Relaxed structures from a DFT study of interstitial Cl in amorphous In-Ga-Zn oxide (In:Ga:Zn = 5:1:6)

They can include metastable forms and reference structures, such as a clean host or a free molecule. Learned potentials proposed many of the starting structures, and made any amorphous part.

A periodic cell (ClGa6In30O90Zn36, charge -1), relaxed in r2SCAN:
163
Lattice="12.7547 0 0 0 12.7547 0 0 0 12.7547" pbc="T T T"
Zn 12.521 8.399 0.019
In 7.598 11.423 0.042
In 1.3 11.595 0.04
O 7.333 0.737 0.177
In 8.784 2.333 0.212
O 2.015 1.051 0.266
Zn 10.343 6.101 0.41
Zn 4.724 10.135 0.398
O 0.944 4.294 0.505
Zn 9.851 9.508 0.628
In 11.793 3.423 0.733
O 6.921 3.286 0.755
O 3.203 11.378 1.118
Zn 3.136 4.835 1.392
In 6.449 5.193 1.449
O 6.909 7.337 1.476
O 9.174 11.175 1.519
O 9.967 7.734 1.602
O 12.722 12.108 1.647
O 4.724 1.199 1.679
O 0.382 7.683 1.722
O 3.606 8.602 1.68
O 6.242 10.088 1.695
Zn 0.584 5.701 1.85
In 10.605 0.278 1.926
In 6.759 1.117 2.128
O 11.486 5.144 2.136
In 1.189 1.307 2.17
O 12.009 1.997 2.16
O 8.926 1.738 2.321
O 4.751 4.84 2.595
O 2.342 2.923 2.741
O 8.146 5.059 2.717
In 5.394 8.459 2.73
O 2.18 5.789 2.934
Zn 7.802 10.501 2.859
Ga 2.956 11.138 2.896
In 8.424 7.101 3.045
In 11.535 7.841 3.092
In 2.051 7.928 3.115
In 4.359 2.672 3.296
O 1.645 9.98 3.479
O 7.205 12.271 3.499
O 6.405 2.548 3.635
O 11.185 9.783 3.594
In 12.661 11.262 3.585
O 1.864 12.617 3.608
In 8.335 3.24 3.761
O 10.785 12.572 3.914
Ga 11.219 4.876 3.982
O 6.293 6.988 4.037
O 4.364 10.737 3.98
Zn 1.751 4.147 4.124
O 8.18 8.985 4.108
O 10.264 6.552 4.244
O 3.752 7.864 4.401
Zn 8.781 0.102 4.514
Zn 5.535 12.223 4.545
O 10.135 3.623 4.648
In 4.5 5.846 4.572
O 0.366 7.637 4.557
O 4.271 1.054 4.736
O 0.09 4.695 4.825
Zn 9.732 9.9 4.945
O 3.584 4.035 4.981
Ga 2.609 0.442 5.223
O 8.369 1.74 5.498
Zn 12.712 9.206 5.657
In 3.514 9.649 5.653
O 12.699 11.219 5.747
In 6.661 7.839 5.898
O 9.252 11.53 5.932
Zn 11.095 12.283 5.862
O 1.796 1.862 6.022
Zn 0.496 6.247 5.963
Zn 10.072 2.421 6.209
Zn 10.105 7.072 6.157
O 5.544 9.502 6.224
O 10.812 8.897 6.257
O 2.97 11.751 6.381
O 6.207 12.453 6.353
Zn 3.436 2.849 6.511
O 5.114 6.4 6.648
O 1.7 9.244 6.653
In 6.683 1.729 6.824
O 8.248 6.848 6.81
O 11.273 1.118 6.885
O 6.594 3.795 6.851
O 11.569 6.192 7.015
Zn 8.201 4.823 7.23
Zn 0.348 1.837 7.304
Zn 1.236 11.258 7.341
Zn 7.844 11.739 7.25
O 1.803 6.423 7.424
Zn 4.504 12.441 7.381
O 9.742 3.784 7.536
O 4.622 1.6 7.755
Zn 3.611 7.115 7.766
Ga 11.261 4.685 7.932
O 3.468 3.915 8.119
Zn 10.757 9.164 8.11
Zn 5.757 9.84 8.138
O 0.051 3.631 8.169
Zn 1.102 8.251 8.235
O 0.559 0.142 8.316
In 5.51 4.877 8.281
O 7.606 10.206 8.346
O 7.457 0.651 8.537
Zn 1.782 4.783 8.537
Zn 11.335 12.672 8.544
O 4.101 8.868 8.573
Zn 8.028 7.199 8.908
O 4.807 11.418 9.005
O 7.622 5.313 9.099
O 10.719 10.887 9.133
O 12.2 8.392 9.206
O 1.38 10.419 9.167
Ga 3.998 2.402 9.343
O 9.607 8.165 9.383
O 4.474 6.284 9.455
O 10.638 1.204 9.816
O 10.938 5.052 9.781
Zn 1.576 0.132 9.946
Zn 8.755 1.078 9.906
O 2.384 1.905 10.025
O 5.144 3.731 10.072
Zn 12.406 3.713 10.148
Zn 5.04 7.999 10.143
In 8.757 9.986 10.101
In 3.255 10.262 10.059
In 6.203 12.437 10.143
O 6.91 8.193 10.16
Zn 11.055 7.13 10.328
Cl 1.949 7.483 10.264
In 12.397 10.189 10.401
O 1.479 4.523 10.485
In 8.993 4.614 10.613
O 8.174 11.953 10.75
O 4.993 1.254 10.872
O 8.09 2.721 10.914
O 2.778 11.953 11.204
O 12.722 12.233 11.2
In 4.118 5.376 11.301
Ga 11.541 0.879 11.36
O 12.511 2.461 11.606
O 4.202 9.059 11.564
O 9.039 6.399 11.707
In 5.988 2.868 11.759
Zn 0.983 5.84 11.832
In 1.949 2.854 11.868
O 11.972 6.628 12.03
O 11.167 9.52 11.974
In 7.335 7.522 12.128
O 5.579 11.56 12.063
O 5.999 5.781 12.177
O 8.257 9.478 12.155
O 1.248 9.574 12.226
O 3.832 3.652 12.539
O 10.027 4.038 12.618
In 4.072 0.289 12.654
O 10.348 0.906 12.724
O 2.784 6.278 12.703
Zn 2.745 8.254 12.673

A periodic cell (ClGa6In30O90Zn36, charge -1), relaxed in HSE06:
163
Lattice="12.7547 0 0 0 12.7547 0 0 0 12.7547" pbc="T T T"
Zn 12.535 8.401 0.021
In 7.63 11.454 0.015
In 1.312 11.589 0.041
O 7.354 0.76 0.175
In 8.796 2.348 0.213
O 2.025 1.054 0.263
Zn 10.362 6.107 0.406
Zn 4.737 10.157 0.4
O 0.947 4.299 0.501
Zn 9.848 9.512 0.613
O 6.942 3.322 0.712
In 11.811 3.426 0.731
O 3.207 11.383 1.128
Zn 3.14 4.855 1.382
In 6.451 5.194 1.449
O 6.927 7.329 1.477
O 9.153 11.175 1.5
O 4.745 1.218 1.649
O 9.98 7.738 1.605
O 12.735 12.109 1.644
O 0.372 7.68 1.736
O 3.591 8.574 1.705
O 6.209 10.051 1.719
In 10.618 0.31 1.925
Zn 0.581 5.704 1.851
In 6.765 1.118 2.115
O 12.035 1.993 2.137
O 11.488 5.131 2.132
In 1.204 1.296 2.16
O 8.928 1.753 2.31
O 4.751 4.849 2.584
O 2.348 2.898 2.749
O 8.122 5.075 2.74
In 5.389 8.412 2.7
Zn 7.776 10.496 2.834
O 2.179 5.789 2.933
Ga 2.945 11.131 2.9
In 8.434 7.109 3.032
In 11.535 7.848 3.097
In 2.038 7.925 3.127
In 4.363 2.674 3.28
O 1.626 9.979 3.454
O 7.189 12.277 3.479
O 6.41 2.568 3.581
O 11.205 9.779 3.615
In 12.659 11.263 3.57
O 1.863 12.619 3.605
In 8.333 3.244 3.744
O 10.77 12.566 3.887
Ga 11.218 4.873 3.975
O 6.258 6.992 4.037
O 4.332 10.756 4.008
Zn 1.755 4.138 4.115
O 8.194 8.979 4.073
O 10.269 6.551 4.232
O 3.717 7.853 4.426
Zn 8.756 0.103 4.511
Zn 5.527 12.235 4.545
O 10.132 3.613 4.617
In 4.47 5.85 4.559
O 0.359 7.641 4.56
O 4.27 1.068 4.72
O 0.09 4.7 4.81
Zn 9.725 9.888 4.946
O 3.593 4.038 4.97
Ga 2.616 0.445 5.212
O 8.347 1.748 5.49
Zn 12.703 9.223 5.64
In 3.51 9.649 5.651
O 12.698 11.232 5.725
Zn 11.091 12.293 5.831
In 6.615 7.788 5.908
O 9.245 11.533 5.917
O 1.808 1.859 6.023
Zn 0.479 6.245 5.966
Zn 10.095 7.073 6.148
Zn 10.062 2.421 6.191
O 5.525 9.457 6.242
O 10.804 8.895 6.268
O 2.974 11.765 6.38
O 6.206 12.459 6.356
Zn 3.446 2.853 6.506
O 5.101 6.368 6.651
O 1.699 9.265 6.653
O 8.227 6.851 6.809
O 11.264 1.113 6.876
In 6.694 1.721 6.853
O 6.59 3.774 6.895
O 11.552 6.184 7.015
Zn 7.842 11.727 7.245
Zn 0.344 1.83 7.287
Zn 8.191 4.819 7.253
Zn 1.241 11.265 7.335
O 1.796 6.427 7.431
Zn 4.503 12.446 7.388
O 9.745 3.79 7.511
O 4.63 1.602 7.765
Zn 3.614 7.099 7.786
Ga 11.255 4.68 7.933
O 3.47 3.907 8.127
Zn 10.759 9.168 8.123
Zn 5.743 9.84 8.142
O 0.039 3.628 8.165
Zn 1.114 8.259 8.237
O 0.563 0.145 8.317
In 5.506 4.863 8.299
O 7.593 10.216 8.367
O 7.456 0.648 8.548
Zn 1.779 4.779 8.539
O 4.096 8.858 8.603
Zn 11.346 12.683 8.553
Zn 8.028 7.2 8.919
O 4.803 11.416 9.015
O 7.629 5.313 9.116
O 10.721 10.888 9.145
O 12.211 8.407 9.211
O 1.384 10.438 9.185
Ga 4 2.404 9.345
O 9.608 8.17 9.398
O 4.479 6.264 9.472
O 10.641 1.191 9.835
O 10.925 5.044 9.778
Zn 8.756 1.084 9.915
Zn 1.576 0.13 9.957
O 2.404 1.896 10.047
O 5.154 3.716 10.082
Zn 12.4 3.701 10.145
In 8.751 9.984 10.097
In 3.25 10.257 10.069
In 6.198 12.427 10.141
Zn 5.03 7.99 10.162
O 6.902 8.178 10.174
Zn 11.081 7.13 10.312
Cl 1.961 7.488 10.264
In 12.396 10.197 10.404
O 1.459 4.511 10.48
In 8.995 4.621 10.624
O 8.166 11.95 10.739
O 5.01 1.242 10.88
O 8.108 2.731 10.916
O 2.789 11.946 11.216
O 12.729 12.231 11.213
In 4.141 5.366 11.318
Ga 11.548 0.876 11.375
O 12.517 2.455 11.612
O 4.205 9.079 11.573
In 6.008 2.84 11.75
O 9.02 6.376 11.736
Zn 0.997 5.838 11.821
In 1.951 2.859 11.868
O 11.983 6.634 12.022
O 11.19 9.537 11.986
In 7.343 7.524 12.132
O 8.252 9.488 12.14
O 5.607 11.581 12.082
O 5.98 5.827 12.204
O 1.259 9.577 12.236
O 3.825 3.654 12.528
O 10.051 4.024 12.617
In 4.071 0.289 12.653
O 10.349 0.905 12.73
O 2.792 6.278 12.686
Zn 2.762 8.256 12.682
